Relaxed structures from a DFT study of the reaction O-H* + SiMe3(NMe2) + H2O → O-SiMe3* + HNMe2 + H2O (first ligand exchange) on α-cristobalite SiO2(101) with 4.9 single silanols per nm²

They can include metastable forms and reference structures, such as a clean host or a free molecule. Learned potentials proposed many of the starting structures, and made any amorphous part.

A slab (C5H33NO65Si33), relaxed in r2SCAN+rVV10 with the first 40 atoms held:
137
Lattice="12.8567 0 0 -2.0524 12.6918 0 0 0 27.5" pbc="T T F"
H 7.08 2.814 6
H 3.353 5.987 6
H -0.375 9.16 6
H 8.755 12.333 6
H 1.73 0.184 6.474
H 10.859 3.357 6.474
H 7.132 6.53 6.474
H 3.405 9.703 6.474
O 5.86 1.102 7.332
O 2.133 4.275 7.332
O 11.262 7.448 7.332
O 7.535 10.621 7.332
Si 6.589 2.542 7.355
Si 2.862 5.715 7.355
Si -0.866 8.888 7.355
Si 8.264 12.061 7.355
Si 2.254 0.295 7.843
O 9.267 0.518 7.773
Si 11.383 3.467 7.843
O 5.539 3.691 7.773
Si 7.656 6.64 7.843
O 1.812 6.864 7.773
Si 3.929 9.813 7.843
O 10.941 10.037 7.773
O 0 2.816 7.898
O 9.129 5.989 7.898
O 5.402 9.162 7.898
O 1.675 12.335 7.898
Si 5.232 0.017 8.345
O 2.383 1.84 8.29
Si 1.505 3.19 8.345
O 11.512 5.013 8.29
Si 10.634 6.363 8.345
O 7.785 8.186 8.29
Si 6.907 9.536 8.345
O 4.058 11.358 8.29
O 7.806 2.577 8.414
O 4.078 5.75 8.414
O 0.351 8.923 8.414
O 9.481 12.096 8.414
Si 9.11 1.722 8.845
Si 10.776 11.237 8.85
O 10.408 2.681 8.862
Si 5.377 4.891 8.855
O 6.679 5.847 8.864
Si 1.648 8.066 8.852
O 2.955 9.016 8.866
O -0.774 12.189 8.865
O 5.278 0.631 9.835
O 1.54 3.833 9.823
O 10.67 7.016 9.818
O 6.896 10.154 9.839
O 8.956 1.144 10.343
O 1.43 7.497 10.349
O 10.534 10.666 10.34
O 5.186 4.315 10.354
O 0.129 2.132 11.23
O 9.166 5.374 11.195
Si 4.627 0.372 11.287
Si 0.889 3.563 11.267
Si 9.987 6.768 11.251
Si 6.275 9.95 11.314
O 1.78 11.655 11.263
O 5.488 8.534 11.358
O 3.6 1.585 11.595
O -0.149 4.748 11.614
O 8.983 7.977 11.599
O 5.288 11.174 11.674
Si 9.442 1.407 11.862
Si 5.664 4.511 11.891
Si 1.915 7.68 11.882
Si 11.076 10.838 11.855
O -0.311 10.201 11.978
O 7.145 3.911 12.123
O 3.384 7.044 12.075
O 10.901 0.782 12.156
O 9.567 2.981 12.2
Si 8.685 4.326 12.336
O 5.766 6.076 12.279
O 2.044 9.23 12.312
O -1.648 12.398 12.26
O 5.772 0.406 12.428
Si 12.464 1.102 12.373
O 2.052 3.578 12.392
O 11.14 6.737 12.384
Si 4.91 7.439 12.406
O 7.474 9.976 12.402
Si 1.202 10.615 12.372
Si 3.367 2.699 12.744
Si -0.394 5.882 12.747
O 8.371 0.687 12.824
O 4.633 3.703 12.844
O 0.874 6.88 12.834
Si 8.773 9.087 12.762
O 10.062 10.059 12.846
Si 5.092 12.316 12.814
O -0.124 1.78 13.837
O 8.908 5.009 13.803
O 1.311 11.303 13.829
O 4.971 8.028 13.925
H 0.801 1.763 14.127
H 3.323 1.037 14.242
O 3.016 1.949 14.151
H 9.805 4.938 14.158
O -0.744 5.164 14.169
O 8.444 8.354 14.178
H -0.354 4.296 14.323
H 8.707 7.431 14.262
H 5.838 8.286 14.259
O 5.003 11.663 14.277
H 8.15 11.902 14.305
H 1.903 10.811 14.467
H 9.182 2.234 14.785
H 3.844 10.595 14.915
H 3.314 9.166 14.969
H 5.48 12.107 15.107
O 3.112 10.054 15.288
C 8.54 11.88 15.324
H 9.607 12.111 15.274
H 10.82 2.372 15.412
C 9.787 2.145 15.687
H 8.447 10.857 15.697
H 7.14 1.818 16.077
Si 9.718 0.427 16.398
H 9.447 2.901 16.399
N 5.949 12.626 16.467
H 6.01 0.576 16.632
C 7.018 0.98 16.763
H 6.436 10.664 17.076
H 4.709 11.04 17.101
C 5.705 11.442 17.305
H 7.101 1.353 17.792
C 10.433 0.428 18.124
H 11.462 0.799 18.099
H 5.772 11.68 18.373
H 8.405 12.121 18.563
H 9.869 1.079 18.797

A slab (C5H33NO65Si33), relaxed in r2SCAN+rVV10 with the first 40 atoms held:
137
Lattice="12.8567 0 0 -2.0524 12.6918 0 0 0 27.5" pbc="T T F"
H 7.08 2.814 6
H 3.353 5.987 6
H -0.375 9.16 6
H 8.755 12.333 6
H 1.73 0.184 6.474
H 10.859 3.357 6.474
H 7.132 6.53 6.474
H 3.405 9.703 6.474
O 5.86 1.102 7.332
O 2.133 4.275 7.332
O 11.262 7.448 7.332
O 7.535 10.621 7.332
Si 6.589 2.542 7.355
Si 2.862 5.715 7.355
Si -0.866 8.888 7.355
Si 8.264 12.061 7.355
Si 2.254 0.295 7.843
O 9.267 0.518 7.773
Si 11.383 3.467 7.843
O 5.539 3.691 7.773
Si 7.656 6.64 7.843
O 1.812 6.864 7.773
Si 3.929 9.813 7.843
O 10.941 10.037 7.773
O 0 2.816 7.898
O 9.129 5.989 7.898
O 5.402 9.162 7.898
O 1.675 12.335 7.898
Si 5.232 0.017 8.345
O 2.383 1.84 8.29
Si 1.505 3.19 8.345
O 11.512 5.013 8.29
Si 10.634 6.363 8.345
O 7.785 8.186 8.29
Si 6.907 9.536 8.345
O 4.058 11.358 8.29
O 7.806 2.577 8.414
O 4.078 5.75 8.414
O 0.351 8.923 8.414
O 9.481 12.096 8.414
Si 9.109 1.722 8.845
Si 10.776 11.237 8.85
O 10.408 2.68 8.862
Si 5.377 4.891 8.855
O 6.679 5.847 8.864
Si 1.648 8.065 8.853
O 2.955 9.015 8.865
O -0.774 12.189 8.865
O 5.278 0.631 9.835
O 1.543 3.831 9.824
O 10.668 7.015 9.818
O 6.9 10.153 9.839
O 8.952 1.148 10.344
O 1.429 7.497 10.349
O 10.533 10.668 10.34
O 5.188 4.314 10.354
O 0.137 2.123 11.228
O 9.177 5.358 11.194
Si 4.628 0.366 11.286
Si 0.894 3.555 11.269
Si 9.989 6.758 11.252
Si 6.276 9.944 11.312
O 1.782 11.649 11.258
O 5.491 8.526 11.352
O 3.6 1.578 11.6
O -0.146 4.739 11.619
O 8.977 7.961 11.605
O 5.285 11.164 11.67
Si 9.441 1.399 11.864
Si 5.667 4.509 11.89
Si 1.915 7.676 11.883
Si 11.076 10.833 11.855
O -0.311 10.197 11.972
O 10.903 0.776 12.144
O 7.148 3.909 12.122
O 3.386 7.04 12.072
O 9.565 2.97 12.218
Si 8.689 4.319 12.341
O 5.768 6.072 12.281
O 2.043 9.225 12.316
O -1.65 12.392 12.27
O 5.775 0.398 12.425
Si 12.463 1.097 12.371
O 2.055 3.569 12.397
O 11.145 6.732 12.383
Si 4.911 7.436 12.404
O 7.473 9.968 12.402
Si 1.201 10.611 12.369
Si 3.373 2.693 12.749
Si -0.391 5.875 12.748
O 8.377 0.666 12.824
O 4.637 3.699 12.843
O 0.878 6.873 12.834
Si 8.772 9.077 12.762
O 10.064 10.046 12.842
Si 5.09 12.304 12.814
O -0.138 1.783 13.834
O 8.907 5.014 13.803
O 1.305 11.303 13.824
O 4.97 8.029 13.921
H 0.784 1.767 14.133
H 3.332 1.03 14.245
O 3.035 1.947 14.161
H 9.804 4.948 14.159
O -0.745 5.161 14.171
O 8.446 8.352 14.183
H -0.359 4.292 14.326
H 8.696 7.424 14.264
H 5.836 8.289 14.255
O 4.987 11.644 14.272
H 8.187 11.863 14.268
H 1.887 10.809 14.468
H 8.895 2.118 14.879
H 3.822 10.588 14.911
H 3.296 9.158 14.973
H 5.504 12.013 15.115
H 9.662 12.261 15.145
H 10.584 2.368 15.311
O 3.095 10.046 15.295
C 8.638 11.896 15.262
H 8.7 10.874 15.64
C 9.609 2.065 15.702
Si 9.741 0.338 16.387
H 7.043 1.513 16.467
H 9.307 2.789 16.461
N 6.034 12.369 16.502
H 6.703 10.384 16.758
H 6.072 0.104 16.912
C 7.051 0.577 17.025
H 4.969 10.623 17.013
C 5.957 11.062 17.173
H 11.505 0.848 18.033
C 10.519 0.379 18.086
H 7.197 0.801 18.09
H 6.125 11.148 18.253
H 8.606 12.069 18.498
H 9.922 0.957 18.795

A slab (C5H33NO65Si33), relaxed in r2SCAN+rVV10 with the first 40 atoms held:
137
Lattice="12.8567 0 0 -2.0524 12.6918 0 0 0 27.5" pbc="T T F"
H 7.08 2.814 6
H 3.353 5.987 6
H -0.375 9.16 6
H 8.755 12.333 6
H 1.73 0.184 6.474
H 10.859 3.357 6.474
H 7.132 6.53 6.474
H 3.405 9.703 6.474
O 5.86 1.102 7.332
O 2.133 4.275 7.332
O 11.262 7.448 7.332
O 7.535 10.621 7.332
Si 6.589 2.542 7.355
Si 2.862 5.715 7.355
Si -0.866 8.888 7.355
Si 8.264 12.061 7.355
Si 2.254 0.295 7.843
O 9.267 0.518 7.773
Si 11.383 3.467 7.843
O 5.539 3.691 7.773
Si 7.656 6.64 7.843
O 1.812 6.864 7.773
Si 3.929 9.813 7.843
O 10.941 10.037 7.773
O 0 2.816 7.898
O 9.129 5.989 7.898
O 5.402 9.162 7.898
O 1.675 12.335 7.898
Si 5.232 0.017 8.345
O 2.383 1.84 8.29
Si 1.505 3.19 8.345
O 11.512 5.013 8.29
Si 10.634 6.363 8.345
O 7.785 8.186 8.29
Si 6.907 9.536 8.345
O 4.058 11.358 8.29
O 7.806 2.577 8.414
O 4.078 5.75 8.414
O 0.351 8.923 8.414
O 9.481 12.096 8.414
Si 1.646 8.068 8.843
Si 9.105 1.721 8.855
O 10.408 2.675 8.863
Si 5.375 4.89 8.852
O 6.678 5.847 8.866
O 2.958 9.012 8.868
Si 10.781 11.238 8.851
O -0.773 12.193 8.863
O 5.301 0.669 9.812
O 1.549 3.827 9.827
O 10.666 6.992 9.831
O 6.896 10.131 9.847
O 5.158 4.315 10.345
O 1.395 7.509 10.336
O 10.601 10.658 10.347
O 8.925 1.161 10.36
O 0.142 2.137 11.242
O 1.893 11.614 11.205
Si 4.66 0.373 11.254
Si 0.915 3.556 11.282
O 9.212 5.357 11.277
Si 10.046 6.746 11.298
Si 6.348 9.931 11.35
O 5.602 8.496 11.472
O 3.59 1.535 11.582
O -0.103 4.751 11.643
O 9.068 7.968 11.678
O 5.314 11.122 11.703
Si 1.957 7.671 11.837
Si 9.451 1.364 11.882
Si 5.683 4.454 11.87
O 3.425 6.999 11.914
Si -1.705 10.859 11.857
O 7.165 3.844 12.011
O -0.227 10.232 12.031
O 10.918 0.724 12.071
O -1.59 12.421 12.245
O 9.561 2.925 12.285
O 5.781 6.007 12.322
O 2.12 9.212 12.296
O 5.822 0.438 12.375
Si 12.458 1.092 12.36
O 2.086 3.541 12.4
Si 8.683 4.278 12.368
O 11.225 6.709 12.402
Si 4.919 7.368 12.393
O 7.578 10.014 12.388
Si 1.312 10.622 12.352
Si 3.39 2.649 12.742
O 4.669 3.636 12.831
Si -0.298 5.88 12.791
O 0.967 6.889 12.845
Si 8.86 9.11 12.811
Si 5.094 12.302 12.794
O 8.428 0.582 12.859
O 10.157 10.083 12.863
O -0.26 1.738 13.845
O 1.553 11.384 13.756
O 8.871 4.868 13.868
O 4.879 7.939 13.93
H 8.665 5.792 14.047
H 3.345 0.943 14.142
O 3.091 1.877 14.147
H 0.632 1.957 14.142
O 8.601 8.395 14.232
O -0.402 5.222 14.266
H -0.816 8.671 14.313
O 4.87 11.687 14.288
H 11.761 4.57 14.404
H 4.173 7.61 14.495
H 3.955 11.431 14.456
H 1.087 11.089 14.65
H 2.342 8.827 14.847
H 7.925 8.841 14.803
H 5.917 8.976 14.993
H 6.286 10.424 15.249
H -1.477 11.044 15.252
H -0.869 7.324 15.444
C -0.911 8.413 15.37
O 6.537 9.525 15.504
H -0.68 12.592 15.555
H 10.95 8.724 15.692
H 2.074 7.397 15.859
C 2.116 8.491 15.862
C -0.825 11.579 15.942
N 0.475 10.902 16.046
Si 0.444 9.152 16.388
H 1.554 12.672 16.439
H 2.928 8.8 16.525
H 2.366 11.182 16.941
H -1.33 11.66 16.913
C 1.398 11.682 16.878
H 1.015 11.823 17.896
C 0.173 8.86 18.211
H 0.124 7.788 18.416
H -0.769 9.298 18.549
H 0.978 9.274 18.821

A slab (C5H33NO65Si33), relaxed in r2SCAN+rVV10 with the first 40 atoms held:
137
Lattice="12.8567 0 0 -2.0524 12.6918 0 0 0 27.5" pbc="T T F"
H 7.08 2.814 6
H 3.353 5.987 6
H -0.375 9.16 6
H 8.755 12.333 6
H 1.73 0.184 6.474
H 10.859 3.357 6.474
H 7.132 6.53 6.474
H 3.405 9.703 6.474
O 5.86 1.102 7.332
O 2.133 4.275 7.332
O 11.262 7.448 7.332
O 7.535 10.621 7.332
Si 6.589 2.542 7.355
Si 2.862 5.715 7.355
Si -0.866 8.888 7.355
Si 8.264 12.061 7.355
Si 2.254 0.294 7.843
O 9.266 0.518 7.774
Si 11.383 3.467 7.843
O 5.539 3.691 7.774
Si 7.656 6.64 7.843
O 1.812 6.864 7.774
Si 3.929 9.813 7.843
O 10.942 10.037 7.774
O 0 2.816 7.898
O 9.129 5.989 7.898
O 5.402 9.162 7.898
O 1.675 12.335 7.898
Si 5.232 0.017 8.345
O 2.383 1.84 8.29
Si 1.505 3.19 8.345
O 11.512 5.013 8.29
Si 10.634 6.363 8.345
O 7.785 8.186 8.29
Si 6.907 9.536 8.345
O 4.058 11.358 8.29
O 7.806 2.577 8.414
O 4.078 5.75 8.414
O 0.351 8.923 8.414
O 9.48 12.096 8.414
Si 1.65 8.065 8.85
Si 9.11 1.721 8.851
O 10.408 2.679 8.863
Si 5.378 4.893 8.855
O 6.68 5.849 8.862
O 2.952 9.021 8.865
Si 10.778 11.238 8.853
O -0.773 12.189 8.865
O 1.545 3.857 9.805
O 10.668 7.011 9.82
O 6.92 10.178 9.826
O 5.199 0.609 9.852
O 1.452 7.476 10.34
O 10.558 10.671 10.349
O 8.953 1.152 10.356
O 5.198 4.328 10.358
O 0.181 2.113 11.204
Si 0.886 3.571 11.239
O 9.179 5.352 11.202
O 5.452 8.536 11.249
Si 4.607 0.426 11.346
Si 9.989 6.752 11.253
Si 6.264 9.938 11.276
O 1.769 11.706 11.459
O -0.204 4.721 11.558
O 8.989 7.966 11.601
O 5.267 11.154 11.64
O 3.616 1.651 11.702
Si 9.459 1.388 11.878
Si 5.68 4.553 11.89
Si 1.924 7.651 11.876
Si 11.072 10.843 11.875
O 10.935 0.794 12.131
O 7.146 3.926 12.137
O 3.405 7.05 12.105
O -0.328 10.18 12.051
O 9.552 2.958 12.243
O 5.815 6.125 12.249
O 2.027 9.201 12.307
O -1.635 12.398 12.286
O 5.838 0.479 12.397
Si 12.495 1.116 12.368
O 2.041 3.668 12.356
Si 8.691 4.317 12.355
O 11.143 6.72 12.388
Si 4.937 7.474 12.367
O 7.432 9.936 12.392
Si 1.189 10.578 12.472
Si -0.398 5.837 12.715
O 8.422 0.611 12.838
Si 3.347 2.819 12.806
O 0.877 6.827 12.798
Si 8.751 9.078 12.754
O 10.02 10.078 12.843
Si 5.102 12.307 12.766
O 4.631 3.807 12.861
O -0.108 1.839 13.81
O 8.926 5.015 13.813
O 5.094 8.155 13.842
O 1.322 11.123 13.979
H 0.811 1.836 14.126
O -0.71 5.087 14.132
O 2.938 2.229 14.247
H -0.415 4.17 14.205
H 9.829 4.947 14.153
H 5.995 8.189 14.19
O 8.412 8.347 14.169
H -0.794 8.599 14.248
O 4.922 11.663 14.249
H 8.742 7.449 14.287
H 4.697 10.728 14.296
H 3.591 1.643 14.715
H 2.137 12.421 14.763
H 1.211 10.55 14.852
H 2.385 7.635 14.971
H 5.487 0.433 15.168
O 4.535 0.463 15.318
H 11.437 7.298 15.262
C -1.024 8.317 15.278
H 1.446 6.27 15.563
H 11.031 8.971 15.628
C 1.847 7.247 15.839
N 1.101 10.039 16.325
Si 0.469 8.372 16.386
H 3.144 9.522 16.424
H -0.794 10.966 16.406
H 2.574 7.096 16.64
H 0.579 12.049 16.676
H 2.781 11.222 16.775
C 2.441 10.195 16.914
C 0.185 11.051 16.878
H 2.443 9.977 17.991
H 0.064 10.944 17.963
C -0.037 7.948 18.135
H -0.335 6.897 18.187
H -0.886 8.544 18.475
H 0.781 8.087 18.845

A slab (C3H24O64Si33), relaxed in r2SCAN+rVV10 with the first 40 atoms held:
124
Lattice="12.8567 0 0 -2.0524 12.6918 0 0 0 27.5" pbc="T T F"
H 7.08 2.814 6
H 3.353 5.987 6
H -0.375 9.16 6
H 8.755 12.333 6
H 1.73 0.184 6.474
H 10.859 3.357 6.474
H 7.132 6.53 6.474
H 3.405 9.703 6.474
O 5.86 1.102 7.332
O 2.133 4.275 7.332
O 11.262 7.448 7.332
O 7.535 10.621 7.332
Si 6.589 2.542 7.355
Si 2.862 5.715 7.355
Si -0.866 8.888 7.355
Si 8.264 12.061 7.355
Si 2.254 0.295 7.843
O 9.267 0.518 7.773
Si 11.383 3.467 7.843
O 5.539 3.691 7.773
Si 7.656 6.64 7.843
O 1.812 6.864 7.773
Si 3.929 9.813 7.843
O 10.941 10.037 7.773
O 0 2.816 7.898
O 9.129 5.989 7.898
O 5.402 9.162 7.898
O 1.675 12.335 7.898
Si 5.232 0.017 8.345
O 2.383 1.84 8.29
Si 1.505 3.19 8.345
O 11.512 5.013 8.29
Si 10.634 6.363 8.345
O 7.785 8.186 8.29
Si 6.907 9.536 8.345
O 4.058 11.358 8.29
O 7.806 2.577 8.414
O 4.078 5.75 8.414
O 0.351 8.923 8.414
O 9.481 12.096 8.414
Si 10.775 11.238 8.848
Si 9.108 1.72 8.852
O 10.408 2.678 8.862
Si 5.379 4.893 8.854
O 6.681 5.848 8.863
Si 1.649 8.066 8.853
O 2.953 9.02 8.865
O -0.773 12.187 8.866
O 5.252 0.616 9.845
O 1.532 3.831 9.824
O 10.67 7.012 9.819
O 6.924 10.176 9.825
O 10.521 10.663 10.334
O 8.942 1.15 10.354
O 5.195 4.328 10.358
O 1.449 7.498 10.354
O 0.143 2.114 11.24
O 9.217 5.332 11.21
O 5.478 8.516 11.249
Si 4.622 0.384 11.312
Si 0.88 3.555 11.268
Si 9.999 6.748 11.255
Si 6.269 9.932 11.275
O 1.765 11.671 11.334
O 3.616 1.609 11.634
O -0.17 4.732 11.616
O 8.974 7.943 11.598
O 5.26 11.14 11.628
Si 9.43 1.368 11.884
Si 5.683 4.539 11.891
Si 1.928 7.677 11.89
Si 11.052 10.825 11.851
O -0.34 10.167 11.971
O 10.902 0.754 12.133
O 7.156 3.928 12.127
O 3.407 7.074 12.103
O 9.547 2.935 12.258
O 5.793 6.103 12.278
O 2.022 9.228 12.331
O -1.651 12.378 12.273
O 5.786 0.405 12.433
Si 12.457 1.085 12.378
O 2.048 3.602 12.387
Si 8.703 4.305 12.361
O 11.161 6.754 12.382
Si 4.943 7.473 12.374
O 7.439 9.933 12.39
Si 1.162 10.599 12.388
Si -0.39 5.873 12.745
O 8.375 0.606 12.832
Si 3.373 2.751 12.755
O 4.639 3.751 12.844
O 0.896 6.851 12.828
Si 8.747 9.059 12.751
O 10.027 10.048 12.835
Si 5.082 12.264 12.79
O -0.157 1.766 13.841
O 8.927 5.013 13.815
O 5.097 8.163 13.843
O 1.225 11.245 13.861
H 0.759 1.758 14.154
O 3.01 2.057 14.186
H 9.827 4.962 14.165
O -0.75 5.176 14.173
H 5.991 8.204 14.205
O 8.418 8.331 14.168
O 4.966 11.577 14.248
H 8.72 7.422 14.278
H 4.714 10.649 14.287
H 3.481 1.249 14.412
H -0.372 4.308 14.351
H 0.14 8.434 14.741
H -1.23 9.545 14.862
C -0.278 9.263 15.317
Si 0.911 10.691 15.408
H 2.978 9.352 15.582
H -0.745 12.479 15.819
C 2.525 10.163 16.16
H 3.235 10.992 16.2
H -0.489 8.888 16.322
C 0.154 12.121 16.328
H 2.893 0.271 16.442
H 2.381 9.796 17.179
H -0.142 11.812 17.334

A slab (C3H24O64Si33), relaxed in r2SCAN+rVV10 with the first 40 atoms held:
124
Lattice="12.8567 0 0 -2.0524 12.6918 0 0 0 27.5" pbc="T T F"
H 7.08 2.814 6
H 3.353 5.987 6
H -0.375 9.16 6
H 8.755 12.333 6
H 1.73 0.184 6.474
H 10.859 3.357 6.474
H 7.132 6.53 6.474
H 3.405 9.703 6.474
O 5.86 1.102 7.332
O 2.133 4.275 7.332
O 11.262 7.448 7.332
O 7.535 10.621 7.332
Si 6.589 2.542 7.355
Si 2.862 5.715 7.355
Si -0.866 8.888 7.355
Si 8.264 12.061 7.355
Si 2.254 0.295 7.843
O 9.267 0.518 7.773
Si 11.383 3.467 7.843
O 5.539 3.691 7.773
Si 7.656 6.64 7.843
O 1.812 6.864 7.773
Si 3.929 9.813 7.843
O 10.941 10.037 7.773
O 0 2.816 7.898
O 9.129 5.989 7.898
O 5.402 9.162 7.898
O 1.675 12.335 7.898
Si 5.232 0.017 8.345
O 2.383 1.84 8.29
Si 1.505 3.19 8.345
O 11.512 5.013 8.29
Si 10.634 6.363 8.345
O 7.785 8.186 8.29
Si 6.907 9.536 8.345
O 4.058 11.358 8.29
O 7.806 2.577 8.414
O 4.078 5.75 8.414
O 0.351 8.923 8.414
O 9.481 12.096 8.414
Si 9.107 1.722 8.849
O 10.408 2.677 8.863
Si 5.377 4.89 8.852
O 6.679 5.848 8.863
Si 1.65 8.064 8.854
O 2.952 9.02 8.864
Si 10.78 11.238 8.854
O -0.774 12.194 8.864
O 5.253 0.66 9.821
O 1.526 3.832 9.823
O 10.661 7.012 9.819
O 6.894 10.166 9.833
O 5.189 4.295 10.342
O 8.93 1.156 10.351
O 1.456 7.493 10.354
O 10.589 10.676 10.358
O 0.05 2.188 11.241
O 9.147 5.391 11.22
O 1.724 11.698 11.233
Si 4.566 0.422 11.254
Si 0.844 3.6 11.261
Si 9.965 6.789 11.25
O 5.429 8.562 11.315
Si 6.233 9.968 11.292
O 3.544 1.634 11.571
O -0.169 4.814 11.583
O 8.968 8.017 11.566
O 5.247 11.204 11.623
Si 9.388 1.409 11.883
Si 5.647 4.529 11.879
Si 1.915 7.704 11.895
Si 11.05 10.894 11.897
O 10.846 0.785 12.176
O 9.521 2.981 12.227
O 7.121 3.93 12.153
O 5.759 6.101 12.212
O 3.377 7.085 12.158
O -0.336 10.289 12.155
O 2.033 9.273 12.262
O -1.693 12.461 12.27
O 5.711 0.449 12.392
Si 12.398 1.154 12.389
O 1.998 3.613 12.396
Si 8.662 4.342 12.363
O 11.113 6.784 12.39
Si 4.923 7.47 12.41
O 7.414 9.985 12.398
Si 1.215 10.657 12.374
Si 3.324 2.745 12.732
Si -0.416 5.926 12.738
Si 8.73 9.112 12.738
O 8.311 0.673 12.834
O 4.591 3.745 12.826
O 0.846 6.932 12.836
O 9.998 10.113 12.846
Si 5.012 12.33 12.767
O -0.216 1.845 13.847
O 8.901 5.028 13.824
O 1.461 11.349 13.835
O 5.124 8.047 13.911
O 2.99 1.995 14.141
O -0.767 5.184 14.146
O 8.397 8.349 14.138
H 3.32 1.095 14.245
H 0.694 1.809 14.175
H 9.811 4.995 14.151
H 8.705 7.44 14.236
H 6.036 8.187 14.198
H 2.355 11.249 14.185
O 4.769 11.646 14.199
H -0.408 4.301 14.284
H 7.715 12.037 14.935
H 7.433 10.362 15.425
H 7.609 1.525 15.726
C 7.224 11.403 15.679
Si 5.399 11.749 15.743
H 4.594 9.484 16.277
C 7.118 0.782 16.36
H 6.048 1.002 16.365
H 7.69 11.607 16.646
C 4.48 10.471 16.729
H 3.412 10.695 16.776
H 7.488 0.92 17.379
H 4.849 10.419 17.756

A slab (C3H24O64Si33), relaxed in r2SCAN+rVV10 with the first 40 atoms held:
124
Lattice="12.8567 0 0 -2.0524 12.6918 0 0 0 27.5" pbc="T T F"
H 7.08 2.814 6
H 3.353 5.987 6
H -0.375 9.16 6
H 8.755 12.333 6
H 1.73 0.184 6.474
H 10.859 3.357 6.474
H 7.132 6.53 6.474
H 3.405 9.703 6.474
O 5.86 1.102 7.332
O 2.133 4.275 7.332
O 11.262 7.448 7.332
O 7.535 10.621 7.332
Si 6.589 2.542 7.355
Si 2.862 5.715 7.355
Si -0.866 8.888 7.355
Si 8.264 12.061 7.355
Si 2.254 0.295 7.843
O 9.267 0.518 7.773
Si 11.383 3.467 7.843
O 5.539 3.691 7.773
Si 7.656 6.64 7.843
O 1.812 6.864 7.773
Si 3.929 9.813 7.843
O 10.941 10.037 7.773
O 0 2.816 7.898
O 9.129 5.989 7.898
O 5.402 9.162 7.898
O 1.675 12.335 7.898
Si 5.232 0.017 8.345
O 2.383 1.84 8.29
Si 1.505 3.19 8.345
O 11.512 5.013 8.29
Si 10.634 6.363 8.345
O 7.785 8.186 8.29
Si 6.907 9.536 8.345
O 4.058 11.358 8.29
O 7.806 2.577 8.414
O 4.078 5.75 8.414
O 0.351 8.923 8.414
O 9.481 12.096 8.414
Si 9.108 1.722 8.847
O 10.408 2.678 8.863
Si 5.377 4.89 8.853
O 6.679 5.848 8.864
Si 1.649 8.065 8.854
O 2.953 9.019 8.864
Si 10.78 11.239 8.853
O -0.774 12.193 8.864
O 5.261 0.654 9.825
O 1.531 3.831 9.823
O 10.657 7.01 9.821
O 6.896 10.162 9.835
O 8.933 1.15 10.346
O 5.19 4.295 10.344
O 1.444 7.498 10.353
O 10.583 10.675 10.356
O 0.066 2.172 11.234
O 9.156 5.379 11.223
O 1.746 11.673 11.226
Si 4.58 0.401 11.259
Si 0.856 3.587 11.262
Si 9.971 6.779 11.256
O 5.454 8.538 11.318
Si 6.244 9.951 11.297
O 3.551 1.606 11.579
O -0.162 4.795 11.591
O 8.973 8.002 11.587
O 5.247 11.176 11.64
Si 9.399 1.398 11.875
Si 5.653 4.515 11.881
Si 1.916 7.692 11.892
Si 11.057 10.886 11.891
O 7.129 3.915 12.145
O 3.381 7.065 12.12
O -0.329 10.272 12.128
O 10.858 0.772 12.159
O 9.532 2.969 12.224
O 5.761 6.083 12.232
O 2.038 9.256 12.281
O -1.678 12.451 12.273
O 5.721 0.424 12.403
Si 12.408 1.142 12.382
O 2.012 3.595 12.394
Si 8.67 4.326 12.362
O 11.125 6.771 12.389
Si 4.92 7.452 12.404
O 7.426 9.979 12.402
Si 1.218 10.641 12.366
Si 3.333 2.722 12.735
Si -0.408 5.91 12.742
O 8.322 0.658 12.82
O 4.603 3.719 12.826
O 0.857 6.913 12.838
Si 8.741 9.107 12.75
O 10.01 10.107 12.846
Si 5.029 12.313 12.776
O -0.215 1.837 13.84
O 8.903 5.006 13.827
O 1.429 11.351 13.825
O 5.069 8.035 13.907
O 3.002 1.975 14.147
H 3.292 1.059 14.231
H 0.693 1.801 14.174
H 9.813 4.976 14.155
O -0.759 5.173 14.152
H 5.96 8.228 14.224
O 8.415 8.373 14.165
H 2.315 11.267 14.198
O 4.815 11.64 14.215
H -0.411 4.284 14.285
H 8.715 7.464 14.279
H 9.419 0.238 15.505
H 8.126 1.426 15.661
Si 5.185 11.808 15.83
H 6.776 9.92 15.927
C 8.495 0.47 16.039
H 5.12 9.377 16.24
H 5.215 0.476 16.263
C 5.838 10.177 16.427
H 2.838 11.456 16.579
C 3.585 12.249 16.678
H 8.742 0.601 17.096
H 6.036 10.207 17.501
H 3.737 12.414 17.747
